Relaxed surfaces of W3Al (Pm-3n)

Miller indices refer to the conventional cell with roughly a = 5.0 Å. A slab's termination, or an adsorbate's site, needn't be the most stable one. Unless it was free, the lattice is the bulk crystal's, which may come from another functional.

A (100) slab (12 Al and 36 W atoms), relaxed in r2SCAN:
48
Lattice="7.0313 0 0 0 7.0313 0 0 0 29.6556" pbc="T T F"
W 1.758 1.758 7.535
Al 6.971 3.576 8.464
Al 3.576 6.971 8.464
W 6.213 0.949 8.78
W 4.334 2.566 8.78
W 2.566 4.334 8.78
W 0.949 6.213 8.78
W 5.273 5.273 9.713
W 1.758 1.758 9.873
W 4.37 0.893 11.099
W 6.177 2.622 11.099
Al 3.534 3.534 11.148
W 0.893 4.37 11.099
W 2.622 6.177 11.099
Al 7.013 7.013 11.148
W 5.273 5.273 12.277
W 1.758 1.758 12.383
W 6.145 0.874 13.596
W 4.402 2.642 13.596
Al 7.028 3.519 13.576
W 2.642 4.402 13.596
W 0.874 6.145 13.596
Al 3.519 7.028 13.576
W 1.758 1.758 14.849
W 5.273 5.273 14.807
Al 0.004 0.004 16.08
W 4.389 0.887 16.059
W 6.158 2.629 16.059
Al 3.512 3.512 16.08
W 0.887 4.389 16.059
W 2.629 6.158 16.059
W 5.273 5.273 17.273
W 1.758 1.758 17.379
Al 3.497 0.019 18.507
Al 0.019 3.497 18.507
W 6.138 0.855 18.557
W 4.409 2.661 18.557
W 2.661 4.409 18.557
W 0.855 6.138 18.557
W 5.273 5.273 19.783
W 1.758 1.758 19.942
W 4.465 0.818 20.875
W 6.082 2.697 20.875
W 0.818 4.465 20.875
W 2.697 6.082 20.875
Al 0.06 0.06 21.192
Al 3.455 3.455 21.192
W 5.273 5.273 22.121

A (100) slab (6 Al and 18 W atoms), relaxed in r2SCAN with the first 8 atoms held:
24
Lattice="4.9719 0 0 0 4.9719 0 0 0 28.4126" pbc="T T F"
W 0 2.486 12.342
W 1.243 0 13.585
W 3.729 0 13.585
Al 2.486 2.486 13.585
W 0 2.486 14.828
Al 0 0 16.071
W 2.486 1.243 16.071
W 2.486 3.729 16.071
W 0 2.486 7.492
Al 2.486 2.486 8.462
W 1.233 0 8.67
W 3.739 0 8.67
W 0 2.486 9.838
Al 0 0 11.105
W 2.486 1.247 11.071
W 2.486 3.724 11.071
W 0 2.486 17.361
W 1.237 0 18.535
W 3.735 0 18.535
Al 2.486 2.486 18.492
W 0 2.486 19.939
W 2.486 1.235 20.809
W 2.486 3.737 20.809
Al 0 0 21.128

A (211) slab (12 Al and 36 W atoms), relaxed in r2SCAN:
48
Lattice="7.0313 0 0 0 8.6115 0 0 0 25.9036" pbc="T T F"
W 2.423 3.727 7.621
W 4.608 8.033 7.621
W 2.042 0.666 7.848
Al 6.892 2.833 7.803
W 4.989 4.972 7.848
Al 0.14 7.138 7.803
W 4.24 2.245 8.489
W 2.791 6.551 8.489
W 6.096 0.722 9.398
W 0.935 5.027 9.398
W 1.706 2.134 9.843
W 5.325 6.439 9.843
Al 3.52 0.033 10.004
Al 3.511 4.339 10.004
W 6.166 3.608 10.42
W 0.865 7.914 10.42
W 4.38 2.184 11.434
W 2.652 6.49 11.434
Al 7.014 1.42 11.912
Al 0.017 5.726 11.912
W 1.739 3.558 11.953
W 5.292 7.863 11.953
W 2.628 0.741 12.468
W 4.403 5.046 12.468
W 6.144 3.565 13.436
W 0.888 7.871 13.436
W 5.255 0.748 13.95
Al 3.498 2.886 13.992
W 1.776 5.054 13.95
Al 3.533 7.191 13.992
W 0.864 2.121 14.469
W 6.167 6.427 14.469
W 2.65 0.697 15.483
W 4.381 5.003 15.483
Al 0.004 4.273 15.899
Al 7.027 8.578 15.899
W 5.222 2.172 16.061
W 1.809 6.478 16.061
W 2.58 3.584 16.505
W 4.451 7.89 16.505
W 0.725 2.061 17.415
W 6.306 6.367 17.415
Al 3.376 1.473 18.101
W 5.558 3.64 18.055
Al 3.655 5.779 18.101
W 1.474 7.945 18.055
W 5.938 0.579 18.282
W 1.093 4.885 18.282

A (110) slab (6 Al and 18 W atoms), relaxed in r2SCAN with the first 8 atoms held:
24
Lattice="4.9719 0 0 0 7.0313 0 0 0 24.408" pbc="T T F"
Al 0 0 10.886
Al 2.486 3.516 10.886
W 2.486 0.879 11.765
W 0 2.637 11.765
W 1.243 5.273 12.643
W 3.729 5.273 12.643
W 0 0.879 13.522
W 2.486 2.637 13.522
Al 0 3.564 7.5
Al 2.486 6.983 7.5
W 2.486 4.297 8.255
W 0 6.25 8.255
W 1.243 1.758 9.194
W 3.729 1.758 9.194
W 0 4.476 10.016
W 2.486 6.071 10.016
Al 0 3.566 14.346
Al 2.486 6.98 14.346
W 2.486 4.391 15.464
W 0 6.156 15.464
W 1.243 1.758 15.97
W 3.729 1.758 15.97
W 0 4.14 16.898
W 2.486 6.407 16.898

A (210) slab (20 Al and 60 W atoms), relaxed in r2SCAN:
80
Lattice="4.9719 0 0 0 22.2348 0 0 0 25.8574" pbc="T T F"
Al 0 22.172 7.475
W 0 4.672 8.182
Al 2.486 14.414 8.236
W 0 15.764 8.165
Al 2.486 3.298 8.272
W 2.486 0.325 8.492
W 2.486 6.023 8.517
W 2.486 11.473 8.545
W 2.486 17.159 8.52
W 1.255 8.887 8.675
W 3.717 8.887 8.675
W 1.242 20.06 8.677
W 3.73 20.06 8.677
W 0 2.291 9.027
W 0 13.484 9.075
Al 0 17.856 9.642
Al 0 6.746 9.654
W 0 11.115 9.947
W 0 0.029 10.19
W 2.486 1.683 10.605
W 2.486 12.813 10.591
W 1.249 4.46 10.673
W 3.723 4.46 10.673
W 2.486 7.207 10.724
W 1.248 15.565 10.678
W 3.724 15.565 10.678
W 2.486 18.313 10.731
Al 2.486 10.034 10.779
Al 2.486 21.136 10.801
W 0 8.95 11.286
W 0 20.038 11.311
Al 0 2.239 11.79
Al 0 13.295 11.774
W 0 6.689 12.387
W 0 17.808 12.404
W 1.239 0.014 12.924
W 3.733 0.014 12.924
W 2.486 2.776 12.885
Al 2.486 5.559 12.929
W 1.239 11.103 12.934
W 3.733 11.103 12.934
W 2.486 13.891 12.881
Al 2.486 16.676 12.929
W 2.486 8.341 12.972
W 2.486 19.461 12.976
W 0 4.429 13.471
W 0 15.544 13.453
Al 0 8.879 14.068
Al 0 20.057 14.083
W 0 13.314 14.546
W 0 2.168 14.571
Al 2.486 1.083 15.078
W 2.486 3.91 15.134
Al 2.486 12.216 15.056
W 2.486 15.039 15.127
W 1.249 6.657 15.184
W 3.723 6.657 15.184
W 1.248 17.788 15.179
W 3.724 17.788 15.179
W 2.486 9.435 15.253
W 2.486 20.539 15.266
W 0 11.089 15.668
W 0 0.002 15.911
Al 0 4.372 16.203
Al 0 15.497 16.216
W 0 8.826 16.83
W 0 19.869 16.783
W 1.255 2.23 17.183
W 3.717 2.23 17.183
W 1.242 13.292 17.18
W 3.73 13.292 17.18
W 2.486 5.095 17.341
W 2.486 16.193 17.337
W 2.486 21.88 17.312
W 2.486 10.792 17.366
Al 2.486 7.819 17.586
Al 2.486 18.939 17.622
W 0 6.446 17.675
W 0 17.589 17.693
Al 0 11.18 18.383

A (111) slab (16 Al and 48 W atoms), relaxed in r2SCAN:
64
Lattice="7.0313 0 0 0 12.1785 0 0 0 26.222" pbc="T T F"
Al 0.021 12.12 7.495
W 2.704 3.046 8.06
W 1.301 8.37 8.103
W 2.86 0.517 8.207
W 5.204 2.316 8.247
W 6.047 9.463 8.228
W 6.455 6.556 8.261
Al 0.163 4.041 8.76
Al 3.439 10.081 8.827
W 5.218 0.091 9.483
W 0.966 1.46 9.529
W 4.309 4.571 9.475
W 1.795 6.226 9.534
W 4.469 7.538 9.489
W 0.757 10.603 9.59
Al 3.518 2.052 10.359
Al 7.008 8.107 10.379
W 6.172 2.566 10.916
W 6.148 5.545 10.933
W 1.759 4.118 10.957
W 2.676 8.599 10.975
W 5.258 10.191 10.968
W 2.618 11.645 10.969
Al 7.016 0.032 11.661
Al 3.538 6.075 11.676
W 4.403 0.494 12.393
W 1.756 2.04 12.399
W 4.418 3.554 12.415
W 0.881 6.573 12.406
W 5.24 8.128 12.397
W 0.897 9.654 12.402
Al 0.008 4.049 13.099
Al 3.508 10.159 13.123
W 6.143 1.536 13.829
W 2.619 4.554 13.82
W 5.306 6.08 13.825
W 2.635 7.635 13.816
W 6.129 10.655 13.807
W 1.76 12.168 13.823
Al 7.009 8.133 14.546
Al 3.531 1.998 14.561
W 0.839 5.609 15.247
W 0.897 2.563 15.253
W 5.289 4.017 15.254
W 4.399 8.664 15.289
W 1.757 10.091 15.265
W 4.375 11.642 15.306
Al 3.539 6.102 15.843
Al 7.029 12.156 15.863
W 2.759 3.605 16.632
W 2.55 0.57 16.693
W 5.329 1.938 16.739
W 6.078 6.67 16.733
W 1.721 7.982 16.688
W 6.238 9.637 16.747
Al 0.077 4.128 17.395
Al 3.353 10.167 17.463
W 0.656 1.512 18.015
W 4.5 4.745 17.994
W 4.092 7.653 17.961
W 5.343 11.892 17.976
W 2.214 5.838 18.119
W 0.812 11.162 18.162
Al 3.495 2.088 18.727

A (221) slab (28 Al and 84 W atoms), relaxed in r2SCAN:
112
Lattice="11.1174 0 0 -4.447 13.3409 0 0 0 26.341" pbc="T T F"
Al 4.452 1.483 7.477
W 1.838 1.2 7.552
W -0.254 7.861 7.607
W -1.45 5.575 7.861
W -3.688 12.194 7.863
W 3.178 3.945 8.222
Al 5.501 5.492 8.236
Al 3.374 12.206 8.197
W 10.183 0.71 8.27
W 7.98 7.419 8.286
W 1.059 10.778 8.307
W 0.978 5.784 8.784
W -1.245 12.547 8.763
W 0.642 2.888 9.017
Al 8.919 3.04 9.006
W 3.817 9.492 9.035
W -1.586 9.563 8.971
Al 6.632 9.723 8.992
W 6.171 2.79 9.071
W 3.231 6.638 9.51
W 1.037 13.275 9.518
W 1.18 8.733 9.73
W 7.751 5.482 9.842
W 3.339 2.088 9.863
W 5.533 12.161 9.87
Al 1.12 0.39 10.005
Al -1.089 7.074 10.009
W 5.504 7.425 10.214
W 7.74 0.776 10.272
W -0.537 4.411 10.69
Al 2.242 4.43 10.74
W 5.041 4.373 10.653
W -2.765 11.072 10.685
Al 0.006 11.068 10.733
W 2.836 11.075 10.659
W 9.975 1.497 11.123
W 7.743 8.183 11.085
W 3.345 0.181 11.544
Al 5.559 1.832 11.545
W 7.788 3.545 11.49
W 1.129 6.883 11.525
Al 3.345 8.525 11.529
W 5.57 10.218 11.496
W 1.11 2.234 11.953
W -1.126 8.909 11.951
W 3.904 5.925 12.32
Al 6.66 5.944 12.305
W 1.676 12.59 12.347
Al 4.439 12.609 12.334
W -1.674 5.905 12.358
W -3.891 12.566 12.363
W 3.336 2.952 12.779
W 1.112 9.628 12.769
W 5.574 8.337 13.141
W 7.789 1.664 13.155
Al -1.112 3.335 13.171
W 1.105 5.006 13.186
Al -3.335 10.006 13.171
W -1.127 11.674 13.2
W 5.558 3.718 13.562
W 3.335 10.384 13.572
Al 2.234 0.727 14.036
W 4.99 0.745 14.021
W 10.568 0.765 13.983
Al 0.008 7.402 14.007
W 2.771 7.421 13.994
W 8.338 7.445 13.978
W 7.784 4.437 14.388
W 5.573 11.102 14.39
Al 3.335 4.838 14.796
W 5.548 6.489 14.797
W -1.123 9.794 14.845
Al 1.102 11.486 14.812
W 3.318 13.128 14.816
W 1.106 3.125 14.851
W -1.081 5.173 15.218
W -3.296 11.829 15.256
Al 6.652 2.24 15.601
Al 4.441 8.944 15.608
W 3.853 2.297 15.688
W 9.431 2.26 15.651
W 1.611 8.937 15.682
W 7.212 8.939 15.656
W 1.154 5.894 16.069
W -1.057 12.586 16.127
Al 7.774 6.28 16.336
Al 5.536 12.938 16.332
W 1.142 1.188 16.499
W 5.555 4.583 16.478
W -1.086 7.851 16.471
W 3.267 11.279 16.611
W 5.663 0.032 16.831
W 3.41 6.736 16.823
Al -0.025 3.63 17.335
W 8.252 3.783 17.324
W 2.723 3.88 17.27
Al -2.185 10.288 17.349
W 0.63 10.52 17.306
W 6.033 10.449 17.37
W 7.915 0.886 17.557
W 5.692 7.464 17.578
W 3.388 9.233 18.034
Al 3.393 1.179 18.105
W 5.715 2.726 18.119
W -1.289 5.961 18.071
Al 1.073 7.805 18.144
W -3.533 12.592 18.055
W 10.344 1.095 18.48
W 8.135 7.817 18.478
W 4.701 12.15 18.734
W 7.056 5.47 18.789
Al 4.442 5.187 18.864

A (321) slab (16 Al and 48 W atoms), relaxed in r2SCAN with the first 24 atoms held:
64
Lattice="8.6115 0 0 2.8705 10.7404 0 0 0 25.3703" pbc="T T F"
W 7.894 4.795 11.024
W 6.459 7.48 11.024
W 2.153 1.151 11.356
W 3.588 6.521 11.356
Al 4.306 9.206 11.356
Al 8.612 9.206 11.356
W 7.894 0.192 11.689
W 6.459 2.877 11.689
W 5.023 0.959 12.353
W 3.588 3.644 12.353
W 0.718 2.685 12.685
Al 1.435 5.37 12.685
Al 5.741 5.37 12.685
W 2.153 8.055 12.685
W 7.894 7.096 13.017
W 6.459 9.781 13.017
W 5.023 7.864 13.682
W 3.588 10.549 13.682
Al 2.871 1.534 14.014
Al 7.176 1.534 14.014
W 7.894 4.219 14.014
W 9.329 9.59 14.014
W 5.023 3.26 14.346
W 3.588 5.946 14.346
Al 9.949 10.014 7.474
Al 5.878 10.057 7.499
W 8.076 1.742 7.564
W 5.014 1.203 7.722
W 3.701 3.792 7.985
W 9.279 4.121 8.26
W 2.252 1.828 8.471
Al 2.772 6.24 8.633
Al 7.155 6.054 8.663
W 6.533 3.276 8.77
W 7.967 8.692 8.758
W 4.938 7.968 9.05
W 3.638 10.604 9.092
W 6.403 0.604 9.708
W 10.781 8.676 9.772
W 5.002 4.982 9.975
Al 4.296 2.309 10.11
Al 8.643 2.291 10.108
W 6.544 10.308 10.055
W 2.122 4.091 10.313
W 9.29 6.747 10.384
W 2.189 3.977 15
W 9.365 6.655 15.051
Al 2.864 8.454 15.234
Al 7.151 8.474 15.242
W 6.465 5.783 15.342
W 4.995 0.466 15.479
W 0.671 2.044 15.566
W 5.008 10.24 15.831
W 7.804 0.103 16.197
W 6.488 2.7 16.3
W 3.448 2.111 16.526
W 4.958 7.436 16.601
Al 8.682 4.495 16.709
Al 4.347 4.675 16.745
W 9.266 8.86 16.857
W 2.263 6.617 17.078
W 7.759 6.955 17.374
W 6.521 9.332 17.638
W 3.463 9.035 17.732

A (310) slab (28 Al and 84 W atoms), relaxed in r2SCAN:
112
Lattice="4.9719 0 0 0 31.4448 0 0 0 25.7457" pbc="T T F"
W 1.254 29.056 7.722
W 3.718 29.056 7.722
W 2.486 16.29 7.773
W 2.486 0.181 7.863
Al 2.486 3.104 7.93
Al 2.486 18.971 7.931
W 0 4.451 8.027
W 0 20.275 8.019
Al 0 10.875 8.167
Al 0 26.667 8.191
W 0 17.854 8.55
W 0 2.072 8.641
W 2.486 5.783 8.556
W 2.486 21.6 8.589
W 1.242 8.627 9.096
W 3.73 8.627 9.096
W 2.486 11.131 9.234
W 1.248 24.435 9.215
W 3.724 24.435 9.215
W 0 31.071 9.234
W 0 15.454 9.256
W 2.486 27.059 9.326
Al 2.486 14.115 9.405
Al 0 6.319 9.766
Al 0 22.117 9.797
Al 2.486 29.882 9.902
W 0 12.985 9.988
W 2.486 16.962 10.023
W 2.486 1.217 10.068
W 0 28.723 10.246
W 1.248 3.919 10.498
W 3.724 3.919 10.498
W 1.248 19.706 10.487
W 3.724 19.706 10.487
W 2.486 6.628 10.899
W 0 10.616 10.878
W 2.486 22.416 10.948
W 0 26.361 11.027
Al 0 17.337 11.229
Al 0 1.53 11.298
Al 2.486 9.417 11.34
W 2.486 12.2 11.512
Al 2.486 25.208 11.489
W 0 8.26 11.705
W 0 24.003 11.813
W 2.486 27.91 11.796
W 1.246 14.941 11.896
W 3.726 14.941 11.896
W 1.237 30.639 12.161
W 3.734 30.639 12.161
W 2.486 17.716 12.422
W 2.486 1.967 12.474
W 0 5.905 12.493
W 0 21.628 12.507
Al 0 12.607 12.748
Al 2.486 4.717 12.873
Al 2.486 20.439 12.873
Al 0 28.272 12.998
W 0 19.25 13.239
W 0 3.529 13.253
W 2.486 7.466 13.271
W 2.486 23.162 13.324
W 1.237 10.24 13.584
W 3.734 10.24 13.584
W 1.246 25.937 13.85
W 3.726 25.937 13.85
W 0 16.875 13.933
W 0 1.173 14.04
W 2.486 12.968 13.95
W 2.486 28.678 14.234
Al 2.486 15.67 14.257
Al 2.486 0.017 14.406
Al 0 7.903 14.448
Al 0 23.542 14.517
W 0 14.517 14.719
W 2.486 2.805 14.846
W 2.486 18.462 14.798
W 0 30.263 14.868
W 1.248 5.515 15.247
W 3.724 5.515 15.247
W 1.248 21.172 15.259
W 3.724 21.172 15.259
W 0 12.156 15.499
W 2.486 8.217 15.678
W 2.486 23.916 15.723
Al 2.486 10.996 15.844
W 0 27.893 15.757
Al 0 18.761 15.949
Al 0 3.114 15.979
Al 2.486 26.764 16.341
W 2.486 13.819 16.419
W 0 9.808 16.512
W 1.248 16.443 16.53
W 3.724 16.443 16.53
W 0 25.425 16.49
W 2.486 29.747 16.511
W 1.242 0.807 16.65
W 3.73 0.807 16.65
W 0 7.361 17.104
W 2.486 3.65 17.19
W 2.486 19.278 17.156
W 0 23.024 17.196
Al 0 14.211 17.555
Al 0 30.003 17.579
W 0 4.983 17.719
W 0 20.603 17.727
Al 2.486 6.329 17.816
Al 2.486 21.908 17.815
W 2.486 9.253 17.883
W 1.254 11.822 18.024
W 3.718 11.822 18.024
W 2.486 24.589 17.973
